Relaxed structures from a DFT study of the reaction BH3(g) → BH2* + H* (dissociative adsorption) at the two atoms of one dimer (bare Ge and bare Ge) on clean Si0.5Ge0.5(001)-2×1, strained to the lattice of Si (−2.0%)

They can include metastable forms and reference structures, such as a clean host or a free molecule. Learned potentials proposed many of the starting structures, and made any amorphous part.

A slab (BGe57H35Si55), relaxed in r2SCAN+rVV10 with the first 64 atoms held:
148
Lattice="15.3748 0 0 0 15.3748 0 0 0 25" pbc="T T F"
H 1.922 0.803 6.033
H 5.766 0.766 6
H 9.609 0.803 6.033
H 13.453 0.766 6
H 1.922 3.04 6.033
H 9.609 3.04 6.033
H 5.766 3.078 6
H 13.453 3.078 6
H 1.922 4.647 6.033
H 5.766 4.647 6.033
H 9.609 4.61 6
H 13.453 4.61 6
H 1.922 6.884 6.033
H 5.766 6.884 6.033
H 9.609 6.921 6
H 13.453 6.921 6
H 1.922 8.453 6
H 5.766 8.453 6
H 9.609 8.453 6
H 13.453 8.491 6.033
H 13.453 10.728 6.033
H 1.922 10.765 6
H 5.766 10.765 6
H 9.609 10.765 6
H 1.922 12.335 6.033
H 5.766 12.335 6.033
H 9.609 12.297 6
H 13.453 12.335 6.033
H 1.922 14.571 6.033
H 5.766 14.571 6.033
H 9.609 14.609 6
H 13.453 14.571 6.033
Si 1.922 1.922 7.018
Ge 5.766 1.922 7.018
Si 9.609 1.922 7.018
Ge 13.453 1.922 7.018
Si 1.922 5.766 7.018
Si 5.766 5.766 7.018
Ge 9.609 5.766 7.018
Ge 13.453 5.766 7.018
Ge 1.922 9.609 7.018
Ge 5.766 9.609 7.018
Ge 9.609 9.609 7.018
Si 13.453 9.609 7.018
Si 1.922 13.453 7.018
Si 5.766 13.453 7.018
Ge 9.609 13.453 7.018
Si 13.453 13.453 7.018
Si 0 1.922 8.424
Ge 3.844 1.922 8.424
Si 7.687 1.922 8.424
Ge 11.531 1.922 8.424
Ge 0 5.766 8.424
Si 3.844 5.766 8.424
Ge 7.687 5.766 8.424
Ge 11.531 5.766 8.424
Ge 0 9.609 8.424
Si 3.844 9.609 8.424
Si 7.687 9.609 8.424
Si 11.531 9.609 8.424
Ge 0 13.453 8.424
Ge 3.844 13.453 8.424
Si 7.687 13.453 8.424
Si 11.531 13.453 8.424
Si 7.663 0 9.789
Si 15.322 0.026 9.809
Ge 7.67 3.82 9.835
Si 11.608 3.847 9.828
Ge 15.34 3.814 9.84
Si 3.893 3.868 9.787
Ge 3.828 7.689 9.817
Si 15.349 7.687 9.82
Ge 3.883 11.503 9.835
Si 7.701 11.528 9.774
Si 11.561 11.531 9.78
Si 15.371 11.533 9.813
Ge 7.656 7.712 9.855
Ge 11.531 7.716 9.851
Ge 11.545 15.344 9.863
Ge 3.827 15.373 9.869
Si 1.847 0.029 11.149
Ge 1.981 3.813 11.148
Si 1.871 7.716 11.142
Si 1.91 11.512 11.118
Si 9.626 11.526 11.09
Ge 9.668 3.813 11.16
Si 9.59 7.725 11.197
Si 9.552 15.353 11.154
Ge 5.744 3.844 11.317
Si 13.453 3.821 11.3
Ge 5.724 7.702 11.347
Ge 13.478 7.716 11.308
Ge 5.84 11.522 11.297
Ge 13.474 11.547 11.27
Ge 5.78 15.365 11.31
Si 13.473 15.371 11.29
Si 1.917 1.895 12.529
Si 9.59 1.88 12.511
Ge 1.917 5.789 12.535
Si 1.909 9.629 12.466
Si 9.606 9.65 12.492
Ge 1.905 13.447 12.493
Si 9.588 13.418 12.462
Ge 9.625 5.781 12.57
Si 13.456 1.907 12.669
Si 13.501 9.637 12.732
Si 13.499 13.479 12.708
Ge 5.704 1.914 12.804
Ge 13.516 5.745 12.755
Ge 5.747 5.765 12.819
Ge 5.764 9.628 12.83
Ge 5.785 13.438 12.808
Ge 0.037 1.86 14.047
Ge 11.48 2.007 14.007
Si 0.106 9.542 14.001
Si 3.676 9.704 14.035
Ge 11.483 9.742 14.019
Ge 11.473 13.31 13.987
Ge 7.77 1.794 14.102
Si 3.681 1.994 14.086
Ge 11.529 5.653 14.149
Si 0.101 5.909 14.12
Si 7.829 9.561 14.068
Si 3.74 13.278 14.079
Si 0.049 13.569 14.072
Si 7.831 13.552 14.067
Ge 3.75 5.634 14.219
Ge 7.753 5.942 14.195
Si 2.797 7.698 14.82
Si 0.951 11.562 14.78
Si 8.727 11.558 14.805
Si 0.938 3.884 14.864
Ge 2.846 15.309 14.887
Ge 10.542 15.345 14.868
Ge 8.644 3.857 15.009
Ge 10.59 7.709 14.95
Si 11.028 3.786 15.543
Si 0.568 7.764 15.522
Si 8.256 15.316 15.604
Ge 3.222 11.486 15.663
Ge 11.004 11.541 15.695
Ge 0.466 15.369 15.7
Ge 3.206 3.743 15.757
Ge 8.224 7.83 15.772
H 13.133 3.638 16.829
B 12.001 3.652 17.292
H 11.666 2.603 17.789
H 11.736 4.653 17.915

A slab (BGe57H35Si55), relaxed in r2SCAN+rVV10 with the first 64 atoms held:
148
Lattice="15.3748 0 0 0 15.3748 0 0 0 25" pbc="T T F"
H 1.922 0.803 6.033
H 5.766 0.766 6
H 9.609 0.803 6.033
H 13.453 0.766 6
H 1.922 3.04 6.033
H 9.609 3.04 6.033
H 5.766 3.078 6
H 13.453 3.078 6
H 1.922 4.647 6.033
H 5.766 4.647 6.033
H 9.609 4.61 6
H 13.453 4.61 6
H 1.922 6.884 6.033
H 5.766 6.884 6.033
H 9.609 6.921 6
H 13.453 6.921 6
H 1.922 8.453 6
H 5.766 8.453 6
H 9.609 8.453 6
H 13.453 8.491 6.033
H 13.453 10.728 6.033
H 1.922 10.765 6
H 5.766 10.765 6
H 9.609 10.765 6
H 1.922 12.335 6.033
H 5.766 12.335 6.033
H 9.609 12.297 6
H 13.453 12.335 6.033
H 1.922 14.571 6.033
H 5.766 14.571 6.033
H 9.609 14.609 6
H 13.453 14.571 6.033
Si 1.922 1.922 7.018
Ge 5.766 1.922 7.018
Si 9.609 1.922 7.018
Ge 13.453 1.922 7.018
Si 1.922 5.766 7.018
Si 5.766 5.766 7.018
Ge 9.609 5.766 7.018
Ge 13.453 5.766 7.018
Ge 1.922 9.609 7.018
Ge 5.766 9.609 7.018
Ge 9.609 9.609 7.018
Si 13.453 9.609 7.018
Si 1.922 13.453 7.018
Si 5.766 13.453 7.018
Ge 9.609 13.453 7.018
Si 13.453 13.453 7.018
Si 0 1.922 8.424
Ge 3.844 1.922 8.424
Si 7.687 1.922 8.424
Ge 11.531 1.922 8.424
Ge 0 5.766 8.424
Si 3.844 5.766 8.424
Ge 7.687 5.766 8.424
Ge 11.531 5.766 8.424
Ge 0 9.609 8.424
Si 3.844 9.609 8.424
Si 7.687 9.609 8.424
Si 11.531 9.609 8.424
Ge 0 13.453 8.424
Ge 3.844 13.453 8.424
Si 7.687 13.453 8.424
Si 11.531 13.453 8.424
Si 7.667 0 9.791
Si 15.32 0.029 9.812
Ge 7.668 3.813 9.827
Si 11.607 3.843 9.825
Ge 15.334 3.815 9.843
Si 3.894 3.867 9.788
Ge 3.832 7.689 9.822
Ge 11.534 7.719 9.848
Si 15.342 7.687 9.829
Ge 3.879 11.503 9.835
Si 7.694 11.53 9.764
Si 11.562 11.532 9.775
Si 15.37 11.533 9.814
Ge 3.833 -0.001 9.872
Ge 7.668 7.715 9.856
Ge 11.546 15.343 9.862
Si 1.849 0.031 11.147
Ge 1.98 3.815 11.146
Ge 9.662 3.793 11.143
Si 1.87 7.718 11.144
Si 1.908 11.512 11.12
Si 9.618 11.529 11.066
Si 9.602 7.725 11.199
Si 9.557 15.349 11.157
Si 13.468 0.006 11.297
Ge 5.748 3.843 11.316
Si 13.447 3.826 11.307
Ge 13.466 7.713 11.329
Ge 5.839 11.524 11.292
Ge 13.472 11.546 11.27
Ge 5.788 15.368 11.317
Ge 5.739 7.7 11.35
Si 9.591 13.407 12.449
Si 1.924 1.897 12.526
Si 9.602 1.87 12.517
Ge 1.92 5.79 12.537
Ge 9.654 5.758 12.521
Si 1.909 9.63 12.47
Si 9.631 9.671 12.47
Ge 1.908 13.449 12.492
Si 13.444 1.918 12.685
Si 13.487 9.646 12.747
Si 13.5 13.483 12.701
Ge 5.72 1.92 12.813
Ge 13.488 5.737 12.787
Ge 5.761 5.761 12.822
Ge 5.766 9.632 12.829
Ge 5.792 13.434 12.81
Ge 0.041 1.859 14.043
Si 0.101 9.542 14.004
Si 7.851 9.627 14.038
Si 3.679 9.707 14.039
Ge 11.457 9.805 14.025
Ge 11.471 13.326 13.972
Ge 7.793 1.774 14.113
Si 3.69 2 14.086
Ge 11.476 2.059 14.058
Ge 7.81 5.833 14.148
Si 0.097 5.905 14.12
Si 3.744 13.279 14.077
Si 7.844 13.543 14.063
Si 0.049 13.566 14.068
Ge 3.759 5.639 14.222
Ge 11.46 5.602 14.152
Si 2.799 7.701 14.821
Si 0.95 11.56 14.779
Si 8.776 11.586 14.847
Si 0.952 3.884 14.851
Ge 2.856 15.313 14.884
Ge 10.547 15.363 14.854
Ge 8.777 3.798 15.015
Ge 10.752 7.731 15.051
Si 0.571 7.761 15.52
Ge 8.253 7.797 15.517
Si 8.267 15.297 15.605
Si 11.084 3.796 15.708
Ge 3.221 11.491 15.663
Ge 11.053 11.585 15.732
Ge 0.474 15.365 15.692
Ge 3.21 3.745 15.754
H 10.99 7.812 16.737
B 9.672 7.822 17.104
H 9.61 8.887 17.643
H 9.601 6.789 17.701

A slab (BGe57H35Si55), relaxed in r2SCAN+rVV10 with the first 64 atoms held:
148
Lattice="15.3748 0 0 0 15.3748 0 0 0 25" pbc="T T F"
H 1.922 0.803 6.033
H 5.766 0.766 6
H 9.609 0.803 6.033
H 13.453 0.766 6
H 1.922 3.04 6.033
H 9.609 3.04 6.033
H 5.766 3.078 6
H 13.453 3.078 6
H 1.922 4.647 6.033
H 5.766 4.647 6.033
H 9.609 4.61 6
H 13.453 4.61 6
H 1.922 6.884 6.033
H 5.766 6.884 6.033
H 9.609 6.921 6
H 13.453 6.921 6
H 1.922 8.453 6
H 5.766 8.453 6
H 9.609 8.453 6
H 13.453 8.491 6.033
H 13.453 10.728 6.033
H 1.922 10.765 6
H 5.766 10.765 6
H 9.609 10.765 6
H 1.922 12.335 6.033
H 5.766 12.335 6.033
H 9.609 12.297 6
H 13.453 12.335 6.033
H 1.922 14.571 6.033
H 5.766 14.571 6.033
H 9.609 14.609 6
H 13.453 14.571 6.033
Si 1.922 1.922 7.018
Ge 5.766 1.922 7.018
Si 9.609 1.922 7.018
Ge 13.453 1.922 7.018
Si 1.922 5.766 7.018
Si 5.766 5.766 7.018
Ge 9.609 5.766 7.018
Ge 13.453 5.766 7.018
Ge 1.922 9.609 7.018
Ge 5.766 9.609 7.018
Ge 9.609 9.609 7.018
Si 13.453 9.609 7.018
Si 1.922 13.453 7.018
Si 5.766 13.453 7.018
Ge 9.609 13.453 7.018
Si 13.453 13.453 7.018
Si 0 1.922 8.424
Ge 3.844 1.922 8.424
Si 7.687 1.922 8.424
Ge 11.531 1.922 8.424
Ge 0 5.766 8.424
Si 3.844 5.766 8.424
Ge 7.687 5.766 8.424
Ge 11.531 5.766 8.424
Ge 0 9.609 8.424
Si 3.844 9.609 8.424
Si 7.687 9.609 8.424
Si 11.531 9.609 8.424
Ge 0 13.453 8.424
Ge 3.844 13.453 8.424
Si 7.687 13.453 8.424
Si 11.531 13.453 8.424
Si 7.663 0 9.789
Si 15.322 0.026 9.81
Ge 7.671 3.82 9.835
Si 11.608 3.847 9.828
Ge 15.34 3.814 9.84
Si 3.893 3.868 9.787
Ge 3.828 7.689 9.816
Si 15.349 7.687 9.82
Ge 3.883 11.503 9.835
Si 7.701 11.528 9.774
Si 11.561 11.531 9.78
Si 15.371 11.533 9.813
Ge 7.656 7.712 9.855
Ge 11.531 7.716 9.851
Ge 11.545 15.344 9.863
Ge 3.827 15.373 9.869
Si 1.847 0.028 11.149
Ge 1.981 3.812 11.147
Si 1.871 7.715 11.141
Si 1.91 11.511 11.118
Si 9.626 11.526 11.09
Ge 9.669 3.814 11.161
Si 9.59 7.725 11.197
Si 9.553 15.354 11.155
Ge 5.744 3.843 11.317
Si 13.453 3.822 11.3
Ge 5.723 7.702 11.346
Ge 13.477 7.716 11.309
Ge 5.84 11.521 11.297
Ge 13.473 11.548 11.27
Ge 5.78 15.364 11.31
Si 13.472 15.372 11.291
Si 1.917 1.894 12.527
Si 9.593 1.881 12.513
Ge 1.916 5.788 12.536
Si 1.909 9.627 12.465
Si 9.607 9.651 12.492
Ge 1.905 13.445 12.494
Si 9.589 13.418 12.462
Ge 9.626 5.783 12.571
Si 13.455 1.909 12.67
Si 13.5 9.638 12.732
Si 13.5 13.48 12.709
Ge 5.704 1.913 12.802
Ge 13.515 5.745 12.757
Ge 5.745 5.765 12.817
Ge 5.764 9.627 12.829
Ge 5.784 13.437 12.809
Ge 0.038 1.865 14.044
Ge 11.482 2.008 14.013
Si 0.107 9.546 13.999
Si 3.676 9.701 14.033
Ge 11.483 9.744 14.019
Ge 11.472 13.311 13.987
Ge 7.769 1.79 14.102
Si 3.68 1.992 14.084
Si 0.1 5.913 14.122
Si 7.828 9.559 14.067
Si 3.74 13.275 14.081
Si 7.831 13.549 14.066
Si 0.049 13.572 14.074
Ge 3.751 5.633 14.22
Ge 11.528 5.654 14.153
Ge 7.752 5.94 14.192
Si 2.796 7.697 14.818
Si 0.951 11.566 14.779
Si 8.727 11.556 14.805
Si 0.94 3.889 14.862
Ge 2.846 15.307 14.887
Ge 10.541 15.345 14.871
Ge 8.638 3.854 15.007
Ge 10.589 7.711 14.952
Si 11.019 3.787 15.547
Si 0.566 7.768 15.523
Si 8.254 15.313 15.604
Ge 0.463 0 15.699
Ge 3.223 11.483 15.662
Ge 11.004 11.543 15.695
Ge 3.207 3.74 15.757
Ge 8.221 7.827 15.771
H 13.097 3.631 16.9
B 11.95 3.65 17.319
H 11.592 2.602 17.804
H 11.664 4.65 17.933
